Relaxed structures from a DFT study of these cases:
- the reaction Hf(NMe2)4 → HfC8H24N4(H)* (in which the surface's O-H bond parts, with what it took from the surface in brackets; Hf(NMe2)4 = tetrakis(dimethylamido)hafnium) at a full inhibitor layer of 3-hexyne (bound by hexyne + H* → C6H11*; 2.5 per nm²), less one molecule per cell, on amorphous HfO2 with 6.7 OH per nm²
- tetrakis(dimethylamido)hafnium adsorbed on a full inhibitor layer of 3-hexyne (bound by hexyne + H* → C6H11*; 2.5 per nm²), less one molecule per cell, on amorphous HfO2 with 6.7 OH per nm²
- the reaction O-H* + Hf(NMe2)4 → O-Hf(NMe2)3* + HNMe2 (Hf(NMe2)4 = tetrakis(dimethylamido)hafnium) at a full inhibitor layer of 3-hexyne (bound by hexyne + H* → C6H11*; 2.5 per nm²) on amorphous HfO2 with 6.7 OH per nm²
- the reaction O-[C6H11]* + Hf(NMe2)4 → O-Hf(NMe2)3* + [C6H11]NMe2 (Hf(NMe2)4 = tetrakis(dimethylamido)hafnium) at a full inhibitor layer of 3-hexyne (bound by hexyne + H* → C6H11*; 2.5 per nm²), less one molecule per cell, on amorphous HfO2 with 6.7 OH per nm²
- the reaction O-H* + Hf(NMe2)4 → O-Hf(NMe2)3* + HNMe2 (Hf(NMe2)4 = tetrakis(dimethylamido)hafnium) at a full inhibitor layer of 3-hexyne (bound by hexyne + H* → C6H11*; 2.5 per nm²), less one molecule per cell, on amorphous HfO2 with 6.7 OH per nm²
- the reaction Hf(NMe2)4 → HfC8H24N4(H)* (in which the surface's O-H bond parts, with what it took from the surface in brackets; Hf(NMe2)4 = tetrakis(dimethylamido)hafnium) at a full inhibitor layer of 3-hexyne (bound by hexyne + H* → C6H11*; 2.5 per nm²) on amorphous HfO2 with 6.7 OH per nm²
- tetrakis(dimethylamido)hafnium adsorbed on a full inhibitor layer of 3-hexyne (bound by hexyne + H* → C6H11*; 2.5 per nm²) on amorphous HfO2 with 6.7 OH per nm²
- the reaction O-[C6H11]* + Hf(NMe2)4 → O-Hf(NMe2)3* + [C6H11]NMe2 (Hf(NMe2)4 = tetrakis(dimethylamido)hafnium) at a full inhibitor layer of 3-hexyne (bound by hexyne + H* → C6H11*; 2.5 per nm²) on amorphous HfO2 with 6.7 OH per nm²

They can include metastable forms and reference structures, such as a clean host or a free molecule. Learned potentials proposed many of the starting structures, and made any amorphous part.

A slab (C12H34Hf28O63), relaxed in r2SCAN+rVV10 with the first 49 atoms held:
137
Lattice="11.0452 0 0 -0.3012 10.8186 0 0 0 30" pbc="T T F"
H 3.936 6.808 6
O 4.147 7.473 6.655
H 0.503 1.544 7.021
H 2.618 3.776 7.005
O 1.034 0.885 7.479
O 1.971 3.436 7.627
H 6.892 8.544 7.691
O 1.544 9.102 7.87
O 9.528 8.735 8.066
Hf 3.057 7.979 8.209
H 4.377 10.627 8.22
O 2.018 6.307 8.3
O 4.565 9.685 8.312
O 6.901 8.257 8.61
Hf -0.088 9.996 8.559
O 10.165 4.413 8.75
Hf 2.333 1.742 8.914
O 4.261 1.958 8.916
Hf 1.026 4.792 8.981
H 6.879 6.044 8.958
O 9.872 0.572 9.287
O 6.962 5.309 9.578
O 7.571 2.533 9.751
Hf 8.725 8.243 9.782
O 1.72 0.124 9.932
Hf 5.617 9.168 10.042
O 1.548 3.061 10.13
Hf 8.717 4.309 10.109
O 3.958 7.954 10.117
Hf 5.618 2.347 10.356
O 9.403 6.454 10.389
O 10.53 9.066 10.431
O 5.564 0.263 10.567
Hf 8.797 1.012 10.78
O 7.66 9.826 10.836
O 0.983 5.385 10.872
O 5.046 4.194 10.951
O 6.887 7.56 10.973
O 9.74 2.813 11.216
Hf 6.206 5.764 11.69
O 1.466 8.172 11.661
Hf 0.733 10.249 11.7
Hf -0.152 6.857 11.828
Hf 0.517 3.438 11.92
O 7.726 4.499 11.956
O 4.279 2.079 12.061
O 6.846 1.814 12.203
Hf 3.387 7.977 12.179
O 5.192 9.052 12.168
O 9.95 0.168 12.268
O 0.979 1.477 12.339
O 4.174 6.116 12.33
O 2.789 10.178 12.549
Hf 5.166 0.304 12.639
O 10.291 5.04 12.593
Hf 7.385 8.69 12.75
Hf 4.028 3.998 12.778
O 9.41 8.094 12.801
O 2.083 3.887 13.149
O 6.758 6.877 13.472
O 6.701 10.456 13.487
Hf 7.478 3.133 13.599
O 5.785 4.278 13.596
O 0.446 9.903 13.729
O 0.405 6.864 13.917
Hf 10.785 1.063 13.989
O -0.075 3.156 14.216
O 3.014 8.106 14.249
O 8.86 1.739 14.284
O 4.446 0.098 14.53
Hf 10.235 5.153 14.577
O 8.282 4.711 14.824
Hf 10.16 8.602 14.754
Hf 2.248 10.079 14.757
H 5.758 4.94 14.885
O 7.927 8.756 14.856
O 6.52 1.871 14.998
O 3.184 5.209 15.007
Hf 7.909 0.145 15.143
O 1.565 1.225 15.065
Hf 1.85 3.324 15.142
O 3.891 2.874 15.205
Hf 7.45 6.672 15.391
Hf 1.931 6.799 15.386
O 9.62 10.521 15.391
O 9.487 6.834 15.608
O 0.744 5.041 15.829
O 5.839 5.374 15.812
O 0.99 8.623 15.866
Hf 4.918 1.351 16.047
O 3.105 10.71 16.701
O 6.595 0.071 16.755
Hf 4.187 4.646 16.775
O 6.961 7.461 17.138
O 2.363 3.545 17.218
O 2.998 6.44 17.185
H 6.169 10.109 17.343
H 2.492 10.806 17.435
O 5.059 2.81 17.522
H 1.692 4.097 17.634
H 9.171 3.081 17.721
H 4.75 8.568 17.702
H 7.221 4.64 17.787
H 9.416 8.246 17.769
H 3.207 6.904 18
H 5.749 3 18.191
C 6.684 8.069 18.284
H 8.839 9.809 18.369
C 5.48 8.648 18.506
H 8.186 1.907 18.592
O 4.903 5.277 18.582
C 8.897 2.728 18.721
C 9.065 8.777 18.654
C 7.082 4.44 18.849
H 4.822 0.466 19.03
H 9.796 2.329 19.195
C 7.837 8.084 19.248
C 5.876 4.786 19.36
H 9.885 8.801 19.374
C 8.28 3.866 19.54
H 8.083 7.043 19.483
H 6.466 0.335 19.651
H 9.047 4.642 19.673
C 5.434 0.011 19.811
C 5.029 9.301 19.784
H 3.983 9.025 19.962
H 7.545 8.572 20.179
H 8.032 3.509 20.542
H 5.584 8.896 20.632
H 5.095 0.412 20.769
H 4.547 4.06 20.83
C 5.473 4.646 20.799
H 4.492 6.572 20.881
H 6.23 4.093 21.357
C 5.231 6.007 21.449
H 6.152 6.593 21.472
H 4.869 5.896 22.473

A slab (C20H58Hf29N4O63), relaxed in r2SCAN+rVV10 with the first 49 atoms held:
174
Lattice="11.0452 0 0 -0.3012 10.8186 0 0 0 32.5" pbc="T T F"
H 3.936 6.808 6
O 4.147 7.473 6.655
H 0.503 1.544 7.021
H 2.618 3.776 7.005
O 1.034 0.885 7.479
O 1.971 3.436 7.627
H 6.892 8.544 7.691
O 1.544 9.102 7.869
O 9.528 8.735 8.066
Hf 3.057 7.979 8.209
H 4.377 10.627 8.22
O 2.018 6.307 8.3
O 4.565 9.685 8.312
O 6.901 8.257 8.61
Hf -0.088 9.996 8.559
O 10.165 4.413 8.75
Hf 2.333 1.742 8.914
O 4.261 1.958 8.916
Hf 1.026 4.792 8.981
H 6.879 6.044 8.958
O 9.872 0.572 9.287
O 6.962 5.309 9.578
O 7.571 2.533 9.751
Hf 8.725 8.243 9.782
O 1.72 0.124 9.932
Hf 5.617 9.168 10.042
O 1.548 3.061 10.13
Hf 8.717 4.309 10.109
O 3.958 7.954 10.117
Hf 5.618 2.347 10.356
O 9.403 6.454 10.389
O 10.53 9.066 10.431
O 5.564 0.263 10.567
Hf 8.797 1.012 10.78
O 7.66 9.826 10.836
O 0.983 5.385 10.872
O 5.046 4.194 10.951
O 6.887 7.56 10.973
O 9.74 2.813 11.216
Hf 6.206 5.764 11.69
O 1.466 8.172 11.661
Hf 0.733 10.249 11.7
Hf -0.152 6.857 11.828
Hf 0.517 3.438 11.92
O 7.726 4.499 11.956
O 4.279 2.079 12.061
O 6.846 1.814 12.203
Hf 3.387 7.977 12.179
O 5.192 9.052 12.168
O 9.98 0.178 12.251
O 1.007 1.494 12.355
O 4.186 6.126 12.357
Hf 5.155 0.298 12.635
O 10.285 5.043 12.595
O 2.789 10.194 12.56
Hf 4.048 3.952 12.834
O 9.4 8.109 12.798
Hf 7.376 8.689 12.757
O 2.074 4.007 13.14
O 6.761 6.878 13.481
O 6.709 10.466 13.482
Hf 7.488 3.156 13.573
O 5.811 4.314 13.634
O 0.45 9.913 13.731
O 0.381 6.885 13.912
Hf 10.788 1.072 13.987
O -0.057 3.163 14.204
O 3.007 8.114 14.236
O 8.862 1.749 14.262
O 4.488 0.023 14.549
Hf 10.252 5.161 14.581
Hf 10.15 8.605 14.74
O 3.862 2.752 14.828
O 8.294 4.72 14.833
Hf 2.248 10.083 14.766
O 7.915 8.751 14.875
O 6.539 1.904 14.997
Hf 7.897 0.167 15.139
O 1.541 1.231 15.102
Hf 1.875 3.336 15.099
H 5.739 4.887 15.051
O 3.216 5.194 15.129
Hf 7.462 6.647 15.388
Hf 1.934 6.814 15.367
O 9.608 10.532 15.368
O 9.491 6.841 15.622
O 0.774 5.048 15.808
Hf 4.878 1.437 15.935
O 0.981 8.639 15.862
O 5.847 5.354 15.952
O 6.55 0.11 16.742
O 3.097 10.803 16.711
H 8.208 3.019 16.937
Hf 4.121 4.912 16.973
O 3.009 6.719 17.135
O 2.466 3.522 17.16
O 6.989 7.386 17.174
H 9.393 1.741 17.292
H 6.14 10.14 17.307
H 2.785 0.027 17.449
H 9.295 9.266 17.361
O 4.99 2.909 17.466
C 8.871 2.611 17.705
H 2.776 2.764 17.666
H 9.634 3.367 17.919
H 2.72 6.944 18.084
H 5.625 2.997 18.193
H 0.324 7.042 18.188
H 5.01 8.472 18.17
C 7.022 8.056 18.323
C 9.225 9.264 18.447
H 8.892 7.151 18.641
H 7.369 1.46 18.706
H 0.834 5.43 18.678
H 8.771 10.214 18.739
C 5.894 8.636 18.789
H 1.592 8.957 18.834
H 10.243 9.233 18.839
O 4.277 5.241 18.933
C 8.398 8.08 18.94
C 8.096 2.238 18.964
C 0.699 6.452 19.038
H 7.791 4.392 19.236
H 1.649 3.495 19.297
N 1.951 7.007 19.543
C 7.436 3.436 19.603
H 8.785 1.774 19.684
H 6.515 5.875 19.674
H -0.087 6.452 19.81
C 1.802 8.434 19.78
H 5.202 10.383 19.763
H 4.273 1.852 19.964
H 8.354 8.087 20.026
C 5.622 9.408 20.048
H 2.713 8.856 20.209
C 1.462 3.282 20.349
H 0.373 3.326 20.505
Hf 3.322 5.758 20.541
H 0.969 8.654 20.466
H 6.601 1.294 20.641
H 1.776 2.245 20.552
C 6.536 3.395 20.608
H 4.797 8.908 20.576
H 7.58 10.189 20.63
C 6.621 5.793 20.751
C 4.561 1.849 21.02
H 7.687 5.838 21.022
C 6.739 9.64 21.059
C 6.063 2.082 21.161
N 2.153 4.224 21.206
N 5.993 4.563 21.219
H 6.111 6.647 21.193
H 4.277 0.885 21.447
H 3.983 2.635 21.505
H 7.126 8.704 21.463
H 6.358 10.218 21.903
H 1.576 6.665 22.148
H 6.356 1.989 22.212
N 3.69 6.964 22.195
C 1.86 3.947 22.598
C 6.005 4.494 22.686
C 2.344 7.198 22.722
H 5.637 7.627 22.681
H 2.083 8.266 22.69
H 0.79 4.076 22.827
H 2.119 2.908 22.854
H 5.374 3.68 23.037
C 4.604 7.736 23
H 4.364 8.811 22.964
H 7.023 4.35 23.077
H 5.599 5.42 23.081
H 2.432 4.6 23.26
H 2.256 6.865 23.766
H 4.551 7.44 24.06

A slab (C12H41Hf29N3O63), relaxed in r2SCAN+rVV10 with the first 49 atoms held:
148
Lattice="11.0452 0 0 -0.3012 10.8186 0 0 0 32.5" pbc="T T F"
H 3.936 6.808 6
O 4.147 7.473 6.655
H 0.503 1.544 7.021
H 2.618 3.776 7.005
O 1.034 0.885 7.479
O 1.971 3.436 7.627
H 6.892 8.544 7.691
O 1.544 9.102 7.869
O 9.528 8.735 8.066
Hf 3.057 7.979 8.209
H 4.377 10.627 8.22
O 2.018 6.307 8.3
O 4.565 9.685 8.312
O 6.901 8.257 8.61
Hf -0.088 9.996 8.559
O 10.165 4.413 8.75
Hf 2.333 1.742 8.914
O 4.261 1.958 8.916
Hf 1.026 4.792 8.981
H 6.879 6.044 8.958
O 9.872 0.572 9.287
O 6.962 5.309 9.578
O 7.571 2.533 9.751
Hf 8.725 8.243 9.782
O 1.72 0.124 9.932
Hf 5.617 9.168 10.042
O 1.548 3.061 10.13
Hf 8.717 4.309 10.109
O 3.958 7.954 10.117
Hf 5.618 2.347 10.356
O 9.403 6.454 10.389
O 10.53 9.066 10.431
O 5.564 0.263 10.567
Hf 8.797 1.012 10.78
O 7.66 9.826 10.836
O 0.983 5.385 10.872
O 5.046 4.194 10.951
O 6.887 7.56 10.973
O 9.74 2.813 11.216
Hf 6.206 5.764 11.69
O 1.466 8.172 11.661
Hf 0.733 10.249 11.7
Hf -0.152 6.857 11.828
Hf 0.517 3.438 11.92
O 7.726 4.499 11.956
O 4.279 2.079 12.061
O 6.846 1.814 12.203
Hf 3.387 7.977 12.179
O 5.192 9.052 12.168
O 9.961 0.182 12.265
O 0.999 1.489 12.358
O 4.182 6.136 12.355
Hf 5.168 0.31 12.649
O 10.278 5.041 12.597
O 2.782 10.193 12.575
Hf 4.039 3.948 12.823
O 9.413 8.113 12.814
Hf 7.384 8.689 12.751
O 2.061 4.04 13.138
O 6.793 6.877 13.471
O 6.714 10.462 13.483
Hf 7.456 3.163 13.59
O 5.8 4.357 13.633
O 0.44 9.912 13.731
O 0.41 6.849 13.904
Hf 10.762 1.066 13.993
O -0.056 3.148 14.19
O 3.017 8.104 14.249
O 8.84 1.766 14.317
O 4.49 0.035 14.56
Hf 10.257 5.135 14.584
O 3.841 2.74 14.666
Hf 10.155 8.628 14.758
Hf 2.255 10.088 14.75
O 8.298 4.716 14.86
O 7.904 8.752 14.885
O 6.473 1.891 14.952
H 5.705 5.085 14.981
O 1.526 1.214 15.095
Hf 1.885 3.312 15.08
Hf 7.851 0.181 15.156
O 3.215 5.183 15.159
Hf 1.913 6.807 15.342
Hf 7.517 6.699 15.388
O 9.582 10.531 15.39
O 9.548 6.843 15.604
O 0.779 4.982 15.836
Hf 4.77 1.517 15.936
O 5.813 5.559 15.886
O 0.988 8.628 15.854
O 3.36 0.021 16.699
O 6.495 0.178 16.747
Hf 4.179 4.899 16.938
O 2.83 3.213 17.025
H 4.916 8.468 16.977
H 6.357 3.299 17.089
O 5.414 3.136 17.199
O 2.916 6.653 17.16
H 2.651 0.26 17.305
O 7.229 7.36 17.259
H 6.019 10.191 17.27
H 2.401 3.146 17.938
H 2.833 7.094 18.012
C 5.233 8.358 18.012
H 0.537 5.643 18.163
C 6.423 7.755 18.237
H 0.38 7.39 18.321
H 0.302 1.986 18.474
H 3.293 8.971 18.608
O 4.08 5.091 18.925
C 0.329 6.443 18.882
H 10.873 3.62 18.967
H 8.942 8.318 19.079
C 4.263 8.785 19.082
H 5.056 0.082 19.17
H 2.496 1.09 19.24
H 10.336 6.322 19.224
C 0.381 2.733 19.281
N 1.771 3.063 19.557
H 7.329 6.47 19.646
C 7 7.514 19.603
H 4.108 7.97 19.804
C 4.653 10.051 19.849
C 8.193 8.437 19.863
H 7.878 9.483 19.868
C 2.514 1.89 19.997
N 1.266 6.417 19.995
Hf 2.615 4.897 20.142
H 3.567 2.137 20.17
H 10.921 2.309 20.161
H 6.236 7.647 20.373
H 1.176 8.489 20.396
H 5.609 9.923 20.361
H 3.9 10.304 20.6
H 8.663 8.218 20.823
H 2.108 1.46 20.924
C 1.052 7.521 20.906
H 0.037 7.509 21.329
H 5.436 5.067 21.588
H 1.766 7.484 21.732
N 3.398 4.868 22.005
C 4.775 4.92 22.443
H 1.433 4.644 22.728
H 5.074 3.991 22.951
C 2.465 4.681 23.098
H 4.942 5.745 23.15
H 2.652 3.744 23.644
H 2.517 5.504 23.825

A molecule (C8H17N), relaxed in r2SCAN+rVV10:
26
C8H17N
H -0.462 0.085 -1.926
C 0.566 -0.926 2.05
C 1.195 0.128 1.137
C 0.318 0.53 -0.026
C 0.208 -0.229 -1.133
C 0.926 -1.515 -1.402
C -0.043 -2.678 -1.625
H 0.356 -1.84 1.495
H -0.379 -0.578 2.47
H 1.233 -1.176 2.878
H 2.137 -0.26 0.744
H 1.462 1.018 1.71
H 1.55 -1.409 -2.299
H 1.608 -1.765 -0.587
H -0.652 -2.85 -0.735
H 0.49 -3.601 -1.861
H -0.724 -2.463 -2.451
C -1.004 2.03 1.363
N -0.313 1.778 0.108
C -1.078 2.249 -1.025
H -1.249 3.091 1.429
H -1.939 1.453 1.444
H -0.374 1.777 2.212
H -1.409 3.268 -0.824
H -1.969 1.632 -1.228
H -0.454 2.253 -1.918
